Relaxed crystal structures

MgZnFe4O8 (R3m), relaxed in r2SCAN+U:
{"group": "R3m", "cell": {"a": 5.949, "c": 14.57}, "sites": [["Mg", "3a", 0, 0, 0], ["Zn", "3a", 0, 0, 0.3781], ["Fe", "3a", 0, 0, 0.6214], ["Fe", "9b", 0.1688, 0.8312, 0.8318], ["O", "3a", 0, 0, 0.2417], ["O", "3a", 0, 0, 0.7537], ["O", "9b", 0.1543, 0.8457, 0.0883], ["O", "9b", 0.1745, 0.8255, 0.578]]}

MgNiFe4O8 (C2/m), relaxed in r2SCAN+U:
{"group": "C2/m", "cell": {"a": 10.281, "b": 5.934, "c": 5.905, "beta": 125.62}, "sites": [["Mg", "2d", 0, 0.5, 0.5], ["Ni", "2b", 0, 0.5, 0], ["Fe", "4i", 0.1201, 0, 0.871], ["Fe", "4f", 0.25, 0.25, 0.5], ["O", "4i", 0.2527, 0, 0.2682], ["O", "4i", 0.2514, 0, 0.7393], ["O", "8j", 0.9893, 0.2587, 0.7397]]}

LiFe4CrO8 (C2/m), relaxed in r2SCAN+U:
{"group": "C2/m", "cell": {"a": 10.092, "b": 5.899, "c": 5.88, "beta": 124.88}, "sites": [["Li", "2d", 0, 0.5, 0.5], ["Cr", "2b", 0, 0.5, 0], ["Fe", "4i", 0.1225, 0, 0.8855], ["Fe", "4f", 0.25, 0.25, 0.5], ["O", "4i", 0.2518, 0, 0.2722], ["O", "4i", 0.2576, 0, 0.7494], ["O", "8j", 0.9909, 0.2617, 0.7534]]}

BaCaFe4O8 (P-31m), relaxed in r2SCAN+U:
{"group": "P-31m", "cell": {"a": 5.421, "c": 7.695}, "sites": [["Ca", "1a", 0, 0, 0], ["Ba", "1b", 0, 0, 0.5], ["Fe", "4h", "1/3", "2/3", 0.2597], ["O", "2d", "1/3", "2/3", 0.5], ["O", "6k", 0.3319, 0, 0.1969]]}

BaYFe4O8 (P1), relaxed in r2SCAN+U:
{"group": "P1", "cell": {"a": 5.404, "b": 5.417, "c": 7.649, "alpha": 90.63, "beta": 90.1, "gamma": 119.28}, "sites": [["Ba", "1a", 0, 0, 0], ["Y", "1a", 0.0003, 0.0114, 0.4867], ["Fe", "1a", 0.3356, 0.678, 0.2376], ["Fe", "1a", 0.3371, 0.6832, 0.7491], ["Fe", "1a", 0.6641, 0.3428, 0.2321], ["Fe", "1a", 0.6695, 0.348, 0.749], ["O", "1a", 0.0036, 0.3412, 0.6842], ["O", "1a", 0.3184, 0.3152, 0.3012], ["O", "1a", 0.3381, 0.0182, 0.6742], ["O", "1a", 0.3444, 0.716, 0.9844], ["O", "1a", 0.6714, 0.3663, 0.9888], ["O", "1a", 0.6761, 0.6852, 0.6789], ["O", "1a", 0.695, 0.0251, 0.2946], ["O", "1a", 0.9823, 0.6743, 0.3105]]}

LiMnFe4O8 (C2/m), relaxed in r2SCAN+U:
{"group": "C2/m", "cell": {"a": 10.248, "b": 5.85, "c": 5.812, "beta": 123.68}, "sites": [["Li", "2d", 0, 0.5, 0.5], ["Mn", "2b", 0, 0.5, 0], ["Fe", "4i", 0.1165, 0, 0.8789], ["Fe", "4f", 0.25, 0.25, 0.5], ["O", "4i", 0.2507, 0, 0.2656], ["O", "4i", 0.241, 0, 0.7312], ["O", "8j", 0.9867, 0.2657, 0.7531]]}

LiFe4VO8 (C2/m), relaxed in r2SCAN+U:
{"group": "C2/m", "cell": {"a": 10.174, "b": 5.889, "c": 5.871, "beta": 124.51}, "sites": [["Li", "2d", 0, 0.5, 0.5], ["V", "2b", 0, 0.5, 0], ["Fe", "4i", 0.1219, 0, 0.8822], ["Fe", "4f", 0.25, 0.25, 0.5], ["O", "4i", 0.2512, 0, 0.2698], ["O", "4i", 0.2532, 0, 0.7441], ["O", "8j", 0.9892, 0.2615, 0.7515]]}

LiMnFe4O8 (C2/m), relaxed in PBE+U:
{"group": "C2/m", "cell": {"a": 10.364, "b": 5.909, "c": 5.869, "beta": 123.55}, "sites": [["Li", "2d", 0, 0.5, 0.5], ["Mn", "2b", 0, 0.5, 0], ["Fe", "4i", 0.1158, 0, 0.8787], ["Fe", "4f", 0.25, 0.25, 0.5], ["O", "4i", 0.2497, 0, 0.264], ["O", "4i", 0.2397, 0, 0.7304], ["O", "8j", 0.9859, 0.2656, 0.7518]]}

LiFe4CrO8 (C2/m), relaxed in PBE+U:
{"group": "C2/m", "cell": {"a": 10.19, "b": 5.957, "c": 5.943, "beta": 124.88}, "sites": [["Li", "2d", 0, 0.5, 0.5], ["Cr", "2b", 0, 0.5, 0], ["Fe", "4i", 0.1222, 0, 0.8863], ["Fe", "4f", 0.25, 0.25, 0.5], ["O", "4i", 0.2516, 0, 0.2716], ["O", "4i", 0.2575, 0, 0.7499], ["O", "8j", 0.9906, 0.2616, 0.7535]]}
